Relaxed structures from a DFT study of the reaction SiH2Cl2(g) → SiH2Cl* + Cl* (dissociative adsorption; the two halves go to facing atoms of two dimer rows) at whichever two nearby dimer atoms give the lowest path (bare Ge and bare Ge) on clean Ge(001)-2×1

They can include metastable forms and reference structures, such as a clean host or a free molecule. Learned potentials proposed many of the starting structures, and made any amorphous part.

A slab (Cl2Ge112H34Si), relaxed in r2SCAN+rVV10 with the first 64 atoms held:
149
Lattice="16.001 0 0 0 16.001 0 0 0 27.5" pbc="T T F"
H 2 0.829 6
H 6 0.829 6
H 10.001 0.829 6
H 14.001 0.829 6
H 2 3.171 6
H 6 3.171 6
H 10.001 3.171 6
H 14.001 3.171 6
H 2 4.829 6
H 6 4.829 6
H 10.001 4.829 6
H 14.001 4.829 6
H 2 7.171 6
H 6 7.171 6
H 10.001 7.171 6
H 14.001 7.171 6
H 2 8.83 6
H 6 8.83 6
H 10.001 8.83 6
H 14.001 8.83 6
H 2 11.172 6
H 6 11.172 6
H 10.001 11.172 6
H 14.001 11.172 6
H 2 12.83 6
H 6 12.83 6
H 10.001 12.83 6
H 14.001 12.83 6
H 2 15.172 6
H 6 15.172 6
H 10.001 15.172 6
H 14.001 15.172 6
Ge 2 2 7
Ge 6 2 7
Ge 10.001 2 7
Ge 14.001 2 7
Ge 2 6 7
Ge 6 6 7
Ge 10.001 6 7
Ge 14.001 6 7
Ge 2 10.001 7
Ge 6 10.001 7
Ge 10.001 10.001 7
Ge 14.001 10.001 7
Ge 2 14.001 7
Ge 6 14.001 7
Ge 10.001 14.001 7
Ge 14.001 14.001 7
Ge 0 2 8.414
Ge 4 2 8.414
Ge 8.001 2 8.414
Ge 12.001 2 8.414
Ge 0 6 8.414
Ge 4 6 8.414
Ge 8.001 6 8.414
Ge 12.001 6 8.414
Ge 0 10.001 8.414
Ge 4 10.001 8.414
Ge 8.001 10.001 8.414
Ge 12.001 10.001 8.414
Ge 0 14.001 8.414
Ge 4 14.001 8.414
Ge 8.001 14.001 8.414
Ge 12.001 14.001 8.414
Ge 4.064 0 9.824
Ge 7.989 0.004 9.828
Ge 12.056 0 9.831
Ge 15.982 -0.001 9.832
Ge 4.016 3.998 9.82
Ge 7.942 4.004 9.825
Ge 12.019 3.999 9.819
Ge 15.951 3.997 9.815
Ge 4.058 8.001 9.824
Ge 7.962 7.999 9.813
Ge 12.044 8.002 9.824
Ge 15.988 8.001 9.822
Ge 4.019 12.002 9.823
Ge 7.953 11.994 9.838
Ge 12.02 11.999 9.826
Ge 15.95 12.005 9.818
Ge 1.974 3.997 11.143
Ge 9.983 3.989 11.144
Ge 2.027 8.003 11.148
Ge 9.997 8.004 11.13
Ge 1.974 12.003 11.144
Ge 2.032 15.998 11.145
Ge 9.996 12.005 11.175
Ge 10.026 15.99 11.16
Ge 5.968 3.996 11.325
Ge 13.985 3.98 11.307
Ge 6.02 8.006 11.336
Ge 14.019 8.008 11.313
Ge 5.972 12.009 11.327
Ge 13.987 12.03 11.315
Ge 6.031 15.999 11.328
Ge 14.021 15.988 11.343
Ge 2 1.999 12.534
Ge 9.987 2.001 12.548
Ge 1.999 5.998 12.529
Ge 9.926 6.009 12.508
Ge 2 10.004 12.538
Ge 9.926 9.966 12.55
Ge 2.003 14 12.54
Ge 10.027 14.007 12.56
Ge 14.05 5.99 12.74
Ge 5.999 1.998 12.789
Ge 14.005 1.999 12.791
Ge 5.985 5.99 12.782
Ge 6 10.017 12.788
Ge 14.043 10.02 12.751
Ge 6.024 14.006 12.793
Ge 13.977 13.999 12.828
Ge 11.95 5.966 14.042
Ge 11.943 10.15 14.042
Ge 11.92 1.838 14.136
Ge 3.914 1.872 14.129
Ge 0.089 2.127 14.13
Ge 8.076 2.116 14.145
Ge 0.096 5.867 14.131
Ge 8.067 5.857 14.112
Ge 3.906 6.131 14.126
Ge 3.917 9.878 14.123
Ge 0.092 10.146 14.141
Ge 8.063 10.196 14.147
Ge 8.103 13.842 14.139
Ge 0.086 13.869 14.132
Ge 3.929 14.137 14.122
Ge 11.874 14.077 14.156
Ge 10.918 3.922 14.921
Ge 3.013 4 14.916
Ge 0.983 8.008 14.909
Ge 11.086 8.063 14.888
Ge 3.028 12.011 14.911
Ge 0.991 15.997 14.916
Ge 8.997 15.981 14.906
Ge 8.577 8.018 15.18
Ge 11.122 12.058 15.369
Ge 3.382 0 15.741
Ge 0.62 3.995 15.749
Ge 3.374 8.007 15.739
Ge 11.377 15.979 15.741
Ge 8.547 4.009 15.76
Ge 0.64 12.013 15.757
Ge 8.581 12.013 15.824
H 13.811 11.402 17.029
Cl 8.248 7.963 17.346
Si 12.373 11.626 17.338
H 11.837 10.416 18.014
Cl 12.264 13.205 18.662

A slab (Cl2Ge112H34Si), relaxed in r2SCAN+rVV10 with the first 64 atoms held:
149
Lattice="16.001 0 0 0 16.001 0 0 0 27.5" pbc="T T F"
H 2 0.829 6
H 6 0.829 6
H 10.001 0.829 6
H 14.001 0.829 6
H 2 3.171 6
H 6 3.171 6
H 10.001 3.171 6
H 14.001 3.171 6
H 2 4.829 6
H 6 4.829 6
H 10.001 4.829 6
H 14.001 4.829 6
H 2 7.171 6
H 6 7.171 6
H 10.001 7.171 6
H 14.001 7.171 6
H 2 8.83 6
H 6 8.83 6
H 10.001 8.83 6
H 14.001 8.83 6
H 2 11.172 6
H 6 11.172 6
H 10.001 11.172 6
H 14.001 11.172 6
H 2 12.83 6
H 6 12.83 6
H 10.001 12.83 6
H 14.001 12.83 6
H 2 15.172 6
H 6 15.172 6
H 10.001 15.172 6
H 14.001 15.172 6
Ge 2 2 7
Ge 6 2 7
Ge 10.001 2 7
Ge 14.001 2 7
Ge 2 6 7
Ge 6 6 7
Ge 10.001 6 7
Ge 14.001 6 7
Ge 2 10.001 7
Ge 6 10.001 7
Ge 10.001 10.001 7
Ge 14.001 10.001 7
Ge 2 14.001 7
Ge 6 14.001 7
Ge 10.001 14.001 7
Ge 14.001 14.001 7
Ge 0 2 8.414
Ge 4 2 8.414
Ge 8.001 2 8.414
Ge 12.001 2 8.414
Ge 0 6 8.414
Ge 4 6 8.414
Ge 8.001 6 8.414
Ge 12.001 6 8.414
Ge 0 10.001 8.414
Ge 4 10.001 8.414
Ge 8.001 10.001 8.414
Ge 12.001 10.001 8.414
Ge 0 14.001 8.414
Ge 4 14.001 8.414
Ge 8.001 14.001 8.414
Ge 12.001 14.001 8.414
Ge 4.049 0.004 9.815
Ge 7.981 0.002 9.817
Ge 15.981 0.001 9.823
Ge 4.018 4.001 9.83
Ge 7.947 4.001 9.832
Ge 12.012 3.996 9.829
Ge 15.938 4.001 9.824
Ge 4.052 7.997 9.819
Ge 7.98 7.998 9.82
Ge 12.052 8.006 9.834
Ge 15.98 8 9.826
Ge 4.011 12 9.823
Ge 7.96 12 9.823
Ge 12.04 12.001 9.814
Ge 15.943 12.001 9.825
Ge 12.058 15.997 9.828
Ge 2.024 0.003 11.143
Ge 10.015 0.003 11.146
Ge 1.968 4.003 11.146
Ge 2.026 8 11.145
Ge 10.005 11.984 11.133
Ge 9.976 4.005 11.165
Ge 10.007 7.985 11.157
Ge 1.971 11.998 11.152
Ge 6.018 0.025 11.306
Ge 14.028 0.001 11.334
Ge 5.979 4.014 11.339
Ge 13.972 4.007 11.331
Ge 6.019 7.975 11.313
Ge 14.027 8.001 11.334
Ge 5.985 11.996 11.308
Ge 13.983 11.996 11.338
Ge 2 2.001 12.534
Ge 2.001 6.002 12.539
Ge 1.999 9.996 12.543
Ge 10.064 10.004 12.527
Ge 2.003 14.005 12.532
Ge 10.082 13.984 12.505
Ge 10.012 1.992 12.553
Ge 9.98 5.992 12.557
Ge 5.967 9.988 12.748
Ge 5.955 14.015 12.735
Ge 5.995 2.007 12.792
Ge 14.005 2.005 12.789
Ge 6.022 6.005 12.822
Ge 13.985 6.001 12.797
Ge 13.994 9.995 12.801
Ge 14.013 14.004 12.795
Ge 8.066 9.882 14.046
Ge 8.056 14.064 14.037
Ge 3.91 1.878 14.129
Ge 11.927 1.9 14.143
Ge 0.088 2.134 14.131
Ge 8.076 2.181 14.143
Ge 0.08 5.876 14.125
Ge 8.124 5.92 14.145
Ge 3.918 6.138 14.132
Ge 11.906 6.173 14.142
Ge 3.918 9.855 14.134
Ge 11.91 9.851 14.135
Ge 0.083 10.129 14.135
Ge 0.097 13.872 14.133
Ge 3.912 14.141 14.129
Ge 11.925 14.122 14.125
Ge 0.989 0.005 14.918
Ge 9.088 0.104 14.925
Ge 3.012 4.011 14.915
Ge 11.005 4.036 14.912
Ge 0.986 8.001 14.921
Ge 3.035 11.996 14.894
Ge 8.933 11.974 14.866
Ge 8.925 7.944 15.331
Ge 11.399 11.994 15.258
Ge 3.384 0.009 15.748
Ge 11.457 -0.001 15.745
Ge 0.621 4.007 15.741
Ge 8.624 4.039 15.745
Ge 0.656 12 15.741
Ge 3.382 7.995 15.762
Ge 11.456 8.02 15.819
Cl 7.859 8.078 17.262
Si 11.673 11.887 17.616
Cl 13.678 11.565 17.977
H 10.904 10.754 18.181
H 11.28 13.15 18.284

A slab (Cl2Ge112H36Si), relaxed in r2SCAN+rVV10 with the first 64 atoms held:
151
Lattice="16.001 0 0 0 16.001 0 0 0 27.5" pbc="T T F"
H 2 0.829 6
H 6 0.829 6
H 10.001 0.829 6
H 14.001 0.829 6
H 2 3.171 6
H 6 3.171 6
H 10.001 3.171 6
H 14.001 3.171 6
H 2 4.829 6
H 6 4.829 6
H 10.001 4.829 6
H 14.001 4.829 6
H 2 7.171 6
H 6 7.171 6
H 10.001 7.171 6
H 14.001 7.171 6
H 2 8.83 6
H 6 8.83 6
H 10.001 8.83 6
H 14.001 8.83 6
H 2 11.172 6
H 6 11.172 6
H 10.001 11.172 6
H 14.001 11.172 6
H 2 12.83 6
H 6 12.83 6
H 10.001 12.83 6
H 14.001 12.83 6
H 2 15.172 6
H 6 15.172 6
H 10.001 15.172 6
H 14.001 15.172 6
Ge 2 2 7
Ge 6 2 7
Ge 10.001 2 7
Ge 14.001 2 7
Ge 2 6 7
Ge 6 6 7
Ge 10.001 6 7
Ge 14.001 6 7
Ge 2 10.001 7
Ge 6 10.001 7
Ge 10.001 10.001 7
Ge 14.001 10.001 7
Ge 2 14.001 7
Ge 6 14.001 7
Ge 10.001 14.001 7
Ge 14.001 14.001 7
Ge 0 2 8.414
Ge 4 2 8.414
Ge 8.001 2 8.414
Ge 12.001 2 8.414
Ge 0 6 8.414
Ge 4 6 8.414
Ge 8.001 6 8.414
Ge 12.001 6 8.414
Ge 0 10.001 8.414
Ge 4 10.001 8.414
Ge 8.001 10.001 8.414
Ge 12.001 10.001 8.414
Ge 0 14.001 8.414
Ge 4 14.001 8.414
Ge 8.001 14.001 8.414
Ge 12.001 14.001 8.414
Ge 4.056 0.001 9.821
Ge 7.986 0.006 9.82
Ge 12.059 0.001 9.827
Ge 15.981 0 9.829
Ge 4.018 4 9.827
Ge 7.943 3.999 9.826
Ge 12.014 3.996 9.823
Ge 15.943 3.998 9.821
Ge 4.06 7.999 9.822
Ge 7.983 7.998 9.818
Ge 12.05 8 9.824
Ge 15.984 8.001 9.827
Ge 4.012 12.001 9.826
Ge 7.954 12 9.822
Ge 12.022 12.002 9.82
Ge 15.941 12.002 9.823
Ge 10.024 0.005 11.145
Ge 1.971 3.999 11.145
Ge 2.03 8.001 11.145
Ge 10.017 8.003 11.144
Ge 9.986 11.998 11.142
Ge 2.027 15.999 11.147
Ge 9.975 4.003 11.151
Ge 1.968 12.004 11.15
Ge 6.027 0.01 11.317
Ge 5.976 4.004 11.334
Ge 13.975 3.99 11.321
Ge 6.029 7.989 11.323
Ge 14.019 8.007 11.327
Ge 5.981 11.999 11.316
Ge 13.977 12.01 11.329
Ge 14.023 15.991 11.342
Ge 1.999 1.999 12.534
Ge 10 2.002 12.55
Ge 2.001 6 12.532
Ge 9.966 6 12.52
Ge 2.004 10 12.537
Ge 10.007 10.001 12.511
Ge 1.994 14.003 12.545
Ge 10.031 14.008 12.506
Ge 5.996 2.001 12.792
Ge 14.004 1.998 12.795
Ge 6.012 5.997 12.803
Ge 14.022 5.994 12.769
Ge 5.993 9.998 12.767
Ge 14.012 10.008 12.787
Ge 5.984 14.008 12.763
Ge 13.986 13.997 12.817
Ge 8.105 10.017 14.049
Ge 3.91 1.87 14.13
Ge 11.922 1.851 14.148
Ge 0.091 2.121 14.132
Ge 8.076 2.15 14.146
Ge 0.092 5.866 14.132
Ge 8.112 5.878 14.125
Ge 11.914 6.013 14.063
Ge 3.916 6.13 14.125
Ge 3.925 9.863 14.124
Ge 11.894 10.01 14.071
Ge 0.093 10.129 14.136
Ge 0.08 13.86 14.147
Ge 8.093 13.988 14.054
Ge 3.918 14.136 14.129
Ge 11.868 14.094 14.114
Ge 9.038 0.055 14.939
Ge 10.961 3.946 14.948
Ge 3.015 4.002 14.915
Ge 0.995 7.997 14.913
Ge 3.036 11.996 14.896
Ge 0.984 15.99 14.924
Ge 8.744 7.975 15.255
Ge 11.244 8.005 15.324
Ge 8.774 12 15.317
Ge 11.268 12.031 15.32
Ge 3.381 0.001 15.748
Ge 0.625 3.994 15.746
Ge 3.389 7.998 15.746
Ge 11.42 15.968 15.745
Ge 8.576 4.02 15.765
Ge 0.659 11.991 15.751
H 8.214 12.017 16.749
H 11.741 7.978 16.776
Cl 8.063 8.058 17.339
Si 11.928 12.174 17.594
Cl 13.77 13.11 17.689
H 12.06 10.849 18.244
H 10.965 13.005 18.355

A slab (Cl2Ge112H34Si), relaxed in r2SCAN+rVV10 with the first 64 atoms held:
149
Lattice="16.001 0 0 0 16.001 0 0 0 27.5" pbc="T T F"
H 2 0.829 6
H 6 0.829 6
H 10.001 0.829 6
H 14.001 0.829 6
H 2 3.171 6
H 6 3.171 6
H 10.001 3.171 6
H 14.001 3.171 6
H 2 4.829 6
H 6 4.829 6
H 10.001 4.829 6
H 14.001 4.829 6
H 2 7.171 6
H 6 7.171 6
H 10.001 7.171 6
H 14.001 7.171 6
H 2 8.83 6
H 6 8.83 6
H 10.001 8.83 6
H 14.001 8.83 6
H 2 11.172 6
H 6 11.172 6
H 10.001 11.172 6
H 14.001 11.172 6
H 2 12.83 6
H 6 12.83 6
H 10.001 12.83 6
H 14.001 12.83 6
H 2 15.172 6
H 6 15.172 6
H 10.001 15.172 6
H 14.001 15.172 6
Ge 2 2 7
Ge 6 2 7
Ge 10.001 2 7
Ge 14.001 2 7
Ge 2 6 7
Ge 6 6 7
Ge 10.001 6 7
Ge 14.001 6 7
Ge 2 10.001 7
Ge 6 10.001 7
Ge 10.001 10.001 7
Ge 14.001 10.001 7
Ge 2 14.001 7
Ge 6 14.001 7
Ge 10.001 14.001 7
Ge 14.001 14.001 7
Ge 0 2 8.414
Ge 4 2 8.414
Ge 8.001 2 8.414
Ge 12.001 2 8.414
Ge 0 6 8.414
Ge 4 6 8.414
Ge 8.001 6 8.414
Ge 12.001 6 8.414
Ge 0 10.001 8.414
Ge 4 10.001 8.414
Ge 8.001 10.001 8.414
Ge 12.001 10.001 8.414
Ge 0 14.001 8.414
Ge 4 14.001 8.414
Ge 8.001 14.001 8.414
Ge 12.001 14.001 8.414
Ge 4.055 0.001 9.821
Ge 7.986 0.005 9.821
Ge 12.06 0 9.827
Ge 15.983 0 9.827
Ge 4.016 3.999 9.825
Ge 7.942 4.001 9.827
Ge 12.015 3.997 9.823
Ge 15.943 3.999 9.821
Ge 4.059 7.998 9.822
Ge 7.983 7.999 9.821
Ge 12.051 8.001 9.826
Ge 15.986 8.001 9.826
Ge 4.011 12.002 9.824
Ge 7.953 11.999 9.824
Ge 12.023 12.002 9.822
Ge 15.943 12.002 9.824
Ge 10.022 0.006 11.146
Ge 1.97 3.999 11.145
Ge 2.031 8 11.146
Ge 9.988 12 11.149
Ge 2.028 15.999 11.147
Ge 9.978 4.002 11.151
Ge 10.017 8.001 11.152
Ge 1.969 12.002 11.151
Ge 6.026 0.011 11.317
Ge 5.972 4.002 11.33
Ge 13.975 3.99 11.321
Ge 6.027 7.987 11.323
Ge 14.023 8.004 11.326
Ge 5.977 12.001 11.314
Ge 13.979 12.012 11.33
Ge 14.027 15.993 11.338
Ge 1.999 1.999 12.535
Ge 9.999 2.003 12.547
Ge 2.002 5.999 12.535
Ge 9.957 6.002 12.528
Ge 2.006 9.998 12.538
Ge 10.008 10.001 12.529
Ge 1.994 14.002 12.543
Ge 10.042 14.005 12.514
Ge 5.995 2.002 12.791
Ge 14.004 1.997 12.794
Ge 6.004 5.993 12.8
Ge 14.022 5.994 12.771
Ge 5.984 10 12.764
Ge 14.019 10.005 12.783
Ge 5.98 14.008 12.762
Ge 13.993 14.001 12.814
Ge 3.911 1.87 14.13
Ge 11.921 1.854 14.143
Ge 0.089 2.122 14.132
Ge 8.076 2.153 14.141
Ge 0.091 5.865 14.132
Ge 8.098 5.868 14.121
Ge 11.92 6.032 14.076
Ge 3.914 6.129 14.13
Ge 3.924 9.861 14.128
Ge 8.083 10.025 14.058
Ge 11.916 10.002 14.085
Ge 0.095 10.129 14.134
Ge 0.084 13.861 14.147
Ge 8.084 13.979 14.061
Ge 3.917 14.136 14.128
Ge 11.884 14.107 14.116
Ge 9.033 0.053 14.922
Ge 3.013 4.001 14.917
Ge 10.964 3.954 14.933
Ge 0.99 7.996 14.915
Ge 3.036 11.996 14.897
Ge 0.985 15.992 14.924
Ge 8.715 7.97 15.241
Ge 8.777 12 15.347
Ge 11.296 12.038 15.31
Ge 11.241 8.009 15.375
Ge 3.382 0.001 15.748
Ge 0.621 3.993 15.747
Ge 11.411 15.976 15.744
Ge 8.581 4.017 15.762
Ge 3.383 7.996 15.751
Ge 0.658 11.991 15.752
Cl 7.932 8.034 17.29
Si 12.024 12.169 17.567
Cl 13.783 13.258 17.622
H 12.302 10.838 18.158
H 11.035 12.888 18.404
